Relaxed structures from a DFT study of these cases:
- Mo(C6H6)2 adsorbed on a full inhibitor layer of (dimethylamino)trimethylsilane (bound by SiMe3(NMe2) + H* → SiC3H9* + C2H7N; 2.8 per nm²) on amorphous SiO2 with 4.1 OH per nm²
- the reaction O-H* + Mo(C6H6)2 → O-Mo(C6H6)(C6H6·H)* at a full inhibitor layer of (dimethylamino)trimethylsilane (bound by SiMe3(NMe2) + H* → SiC3H9* + C2H7N; 2.8 per nm²) on amorphous SiO2 with 4.1 OH per nm²
- Mo(C6H6)2 adsorbed on a full inhibitor layer of (dimethylamino)trimethylsilane (bound by SiMe3(NMe2) + H* → SiC3H9* + C2H7N; 2.8 per nm²), less one molecule per cell, on amorphous SiO2 with 4.1 OH per nm²
- the reaction O-H* + Mo(C6H6)2 → O-Mo(C6H6)(C6H6·H)* at a full inhibitor layer of (dimethylamino)trimethylsilane (bound by SiMe3(NMe2) + H* → SiC3H9* + C2H7N; 2.8 per nm²), less one molecule per cell, on amorphous SiO2 with 4.1 OH per nm²

They can include metastable forms and reference structures, such as a clean host or a free molecule. Learned potentials proposed many of the starting structures, and made any amorphous part.

A slab (C21H48MoO60Si32), relaxed in r2SCAN+rVV10 with the first 34 atoms held:
162
Lattice="12.0481 0 0 -0.1842 12.0409 0 0 0 30" pbc="T T F"
H 6.495 8.504 6
H 1.397 2.37 6.221
H 5.891 4.253 6.189
H 11.44 11.547 6.235
O 0.269 11.591 6.618
O 0.771 2.226 6.933
O 8.161 3.645 7.092
H 10.633 4.226 7.212
Si 6.606 3.958 7.436
Si 6.571 8.685 7.449
Si 0.771 0.764 7.654
O 7.192 10.182 7.744
H 2.94 4.14 7.884
Si 9.444 3.98 8.027
O 5.941 2.668 8.148
O 7.549 7.546 8.092
O 5.076 8.57 8.086
O 2.237 0.405 8.21
O 6.488 5.182 8.481
O 9.145 0.083 8.704
O 11.695 0.874 8.784
O 9.067 5.368 8.81
O 3.884 10.753 8.875
O 9.703 2.679 8.951
Si 7.654 6.183 8.968
Si 7.948 10.878 9.001
Si 3.326 0.06 9.346
Si 10.2 1.178 9.301
Si 4.285 9.267 9.312
O 8.806 9.659 9.647
O 2.968 8.441 9.835
O 6.863 11.426 10.101
O 5.329 9.28 10.562
O 2.308 11.819 10.685
Si 3 4.312 9.332
O 2.979 5.905 9.491
O 4.467 1.169 9.665
Si 5.353 2.526 9.658
O 4.371 3.756 9.982
O 1.791 3.609 10.152
O 7.313 6.468 10.516
Si 2.826 7.033 10.61
O 6.541 2.655 10.764
O 10.348 1.113 10.908
Si 9.227 9.503 11.205
O 1.401 6.784 11.36
O 10.703 10.075 11.443
O 11.764 3.276 11.598
O 4.132 7.043 11.594
Si 1.335 3.337 11.685
O 9.041 7.988 11.706
Si 7.121 11.484 11.715
O 9.056 3.189 11.757
Si 10.468 2.377 11.932
Si 7.712 7.089 11.941
Si 4.989 8.398 11.918
Si 7.61 2.473 11.964
Si 2.026 0.326 12.122
O 7.905 0.889 12.057
O 8.217 10.384 12.094
O 2.034 1.954 12.206
O 0.324 11.914 12.359
O 6.431 7.949 12.526
O 1.774 4.579 12.663
Si 1.207 6.108 12.85
Si 11.427 10.677 12.756
O 5.921 11.224 12.774
O 4.022 9.258 12.884
O 8.074 5.959 13.018
O 0.308 9.442 13.233
O 2.785 11.641 13.226
O 10.7 1.861 13.437
O 7.08 2.868 13.447
O 11.833 6.001 13.615
O 1.974 7.247 13.748
O 10.355 11.297 13.826
Si 3.379 10.306 13.938
Si 1.146 8.555 14.301
Si 5.938 11.324 14.417
Si 10.218 0.733 14.484
H 4.355 3.112 14.617
Si 8.442 6.076 14.603
H 5.011 4.749 14.741
O 6.095 0.845 14.808
O 8.667 1.102 14.805
Si 7.28 1.935 14.774
O 9.775 6.963 14.815
H 6.674 7.414 14.8
H 1.948 1.022 14.854
O 2.277 9.563 14.862
O 4.533 10.748 14.96
Si 11.331 6.574 15.11
O 7.13 10.519 15.119
H 1.249 2.582 15.303
C 4.531 3.944 15.304
O 8.772 4.665 15.288
O 7.171 6.79 15.341
O 0.065 8.013 15.35
H 3.554 4.303 15.632
C 1.636 1.637 15.698
H 8.065 4.113 15.669
H 9.881 10.07 15.797
O 10.977 0.812 15.888
O 7.05 2.864 16.086
H 2.052 6.109 16.088
H 2.536 1.852 16.275
O 11.61 5.647 16.352
H 0.302 10.364 16.417
H 9.377 8.557 16.506
C 9.344 9.636 16.641
Si 0.347 0.792 16.732
Si 5.592 3.423 16.74
Si 7.617 10.299 16.706
C 2.342 6.146 17.139
H 6.37 8.18 17.08
H 4.603 1.168 17.158
H 3.44 6.258 17.151
H 9.051 6.371 17.217
C 0.609 11.079 17.179
H 8.611 0.54 17.326
H 1.812 3.971 17.262
H 6.439 5.679 17.327
H 1.47 8.208 17.279
H 1.688 10.97 17.321
H 5.401 9.589 17.541
H 9.898 9.901 17.544
H 6.865 0.406 17.564
C 6.407 9.162 17.551
C 7.626 11.912 17.646
C 4.8 2.068 17.745
H 9.547 4 17.683
C 1.863 4.896 17.823
C 1.638 7.285 17.815
C 6.048 4.82 17.873
H 3.847 2.433 18.141
H 11.891 2.788 18.089
H 0.114 10.788 18.109
C 9.497 6.115 18.166
C 0.04 1.735 18.298
C 9.785 4.745 18.43
H 5.168 5.148 18.435
Mo 11.798 5.884 18.482
H 5.424 1.797 18.599
H 6.802 4.497 18.597
H 6.697 9.018 18.596
H 7.78 11.684 18.706
H 11.224 1.317 18.824
H 9.708 8.182 18.772
H 0.903 1.672 18.967
C 9.932 7.152 18.999
C 1.698 4.846 19.198
C 1.462 7.288 19.188
C 10.456 4.394 19.614
H 1.58 3.903 19.72
H 1.186 8.198 19.709
H 10.639 3.36 19.865
C 1.511 6.063 19.914
C 10.649 6.795 20.176
C 10.828 5.427 20.509
H 11.011 7.567 20.844
H 1.393 6.058 20.987
H 11.381 5.165 21.402

A slab (C21H48MoO60Si32), relaxed in r2SCAN+rVV10 with the first 34 atoms held:
162
Lattice="12.0481 0 0 -0.1842 12.0409 0 0 0 30" pbc="T T F"
H 6.495 8.504 6
H 1.397 2.37 6.221
H 5.891 4.253 6.189
H 11.44 11.547 6.236
O 0.269 11.591 6.618
O 0.771 2.226 6.933
O 8.161 3.645 7.092
H 10.633 4.226 7.212
Si 6.606 3.958 7.436
Si 6.571 8.685 7.449
Si 0.771 0.764 7.654
O 7.192 10.182 7.744
H 2.94 4.14 7.884
Si 9.444 3.98 8.027
O 5.941 2.668 8.148
O 7.549 7.546 8.092
O 5.076 8.57 8.086
O 2.237 0.405 8.21
O 6.488 5.182 8.481
O 9.145 0.083 8.704
O 11.695 0.874 8.784
O 9.067 5.368 8.81
O 3.884 10.753 8.875
O 9.703 2.679 8.951
Si 7.654 6.183 8.968
Si 7.948 10.878 9.001
Si 3.326 0.06 9.346
Si 10.2 1.178 9.301
Si 4.285 9.267 9.312
O 8.806 9.659 9.647
O 2.968 8.441 9.835
O 6.863 11.426 10.101
O 5.329 9.28 10.562
O 2.308 11.819 10.685
Si 3 4.311 9.332
O 2.978 5.904 9.49
O 4.467 1.169 9.665
Si 5.352 2.526 9.657
O 4.372 3.756 9.983
O 1.792 3.606 10.151
O 7.312 6.471 10.514
Si 2.825 7.033 10.609
O 6.542 2.654 10.76
O 10.348 1.114 10.909
Si 9.225 9.506 11.207
O 1.399 6.783 11.358
O 10.698 10.082 11.451
O 11.764 3.278 11.598
O 4.132 7.042 11.593
Si 1.335 3.336 11.685
O 9.043 7.99 11.706
Si 7.119 11.486 11.715
O 9.055 3.19 11.758
Si 10.467 2.379 11.933
Si 7.715 7.091 11.939
Si 4.99 8.395 11.918
Si 7.608 2.473 11.963
Si 2.025 0.323 12.123
O 7.906 0.889 12.056
O 8.211 10.383 12.095
O 2.032 1.952 12.207
O 0.324 11.912 12.363
O 6.431 7.944 12.527
O 1.776 4.578 12.661
Si 1.207 6.106 12.847
Si 11.422 10.681 12.766
O 5.916 11.231 12.772
O 4.025 9.255 12.886
O 8.085 5.954 13.006
O 0.294 9.442 13.249
O 2.784 11.636 13.224
O 10.701 1.865 13.438
O 7.067 2.866 13.441
O 11.834 5.994 13.616
O 1.971 7.248 13.745
O 10.355 11.306 13.838
Si 3.379 10.302 13.938
Si 1.142 8.552 14.306
Si 5.934 11.33 14.415
Si 10.214 0.744 14.49
H 4.35 3.102 14.616
Si 8.458 6.031 14.589
H 5.026 4.731 14.721
O 6.089 0.85 14.809
O 8.661 1.11 14.804
Si 7.274 1.941 14.772
O 9.777 6.934 14.831
H 6.654 7.311 14.823
H 1.934 0.987 14.857
O 2.276 9.559 14.862
O 4.532 10.749 14.96
Si 11.338 6.558 15.116
O 7.131 10.529 15.114
O 8.81 4.596 15.216
H 1.261 2.556 15.313
C 4.533 3.94 15.293
O 7.179 6.702 15.354
O 0.068 8 15.358
H 3.56 4.316 15.61
C 1.636 1.605 15.704
H 8.116 4.077 15.661
O 10.965 0.833 15.899
H 9.911 10.168 15.881
O 7.047 2.868 16.087
H 2.049 6.149 16.06
H 2.543 1.804 16.277
O 11.628 5.626 16.352
H 9.364 8.582 16.368
H 0.27 10.346 16.387
C 9.333 9.637 16.637
Si 0.338 0.774 16.739
Si 5.586 3.423 16.737
Si 7.61 10.302 16.701
H 4.609 1.16 17.149
C 2.354 6.163 17.107
H 3.451 6.289 17.103
H 6.368 8.176 17.053
H 1.872 3.977 17.174
H 9.055 5.847 17.175
C 0.571 11.049 17.163
H 8.609 0.533 17.334
H 6.408 5.682 17.348
H 1.47 8.213 17.315
H 1.646 10.928 17.322
C 6.396 9.156 17.53
H 5.388 9.579 17.51
H 6.862 0.41 17.566
H 9.845 9.779 17.591
C 7.62 11.909 17.65
C 4.794 2.062 17.735
C 1.91 4.886 17.763
C 1.654 7.278 17.825
H 9.764 3.615 17.94
C 6.025 4.813 17.884
H 3.837 2.421 18.125
H 11.991 2.763 18.149
C 9.512 5.764 18.149
H 0.056 10.749 18.08
C 0.068 1.694 18.326
H 5.141 5.123 18.448
Mo 11.81 5.808 18.475
H 9.54 7.905 18.462
H 5.416 1.797 18.594
H 6.782 4.49 18.604
C 9.953 4.481 18.559
H 6.674 9.006 18.577
H 7.769 11.678 18.71
H 11.224 1.319 18.836
C 9.853 6.942 18.828
H 0.921 1.552 18.997
C 1.754 4.793 19.133
C 1.476 7.232 19.193
H 1.663 3.834 19.629
H 1.186 8.121 19.741
C 10.655 4.369 19.788
C 1.543 5.986 19.884
C 10.592 6.822 20.044
H 10.962 3.401 20.16
C 10.857 5.531 20.569
H 10.846 7.706 20.615
H 1.449 5.95 20.959
H 11.406 5.443 21.498
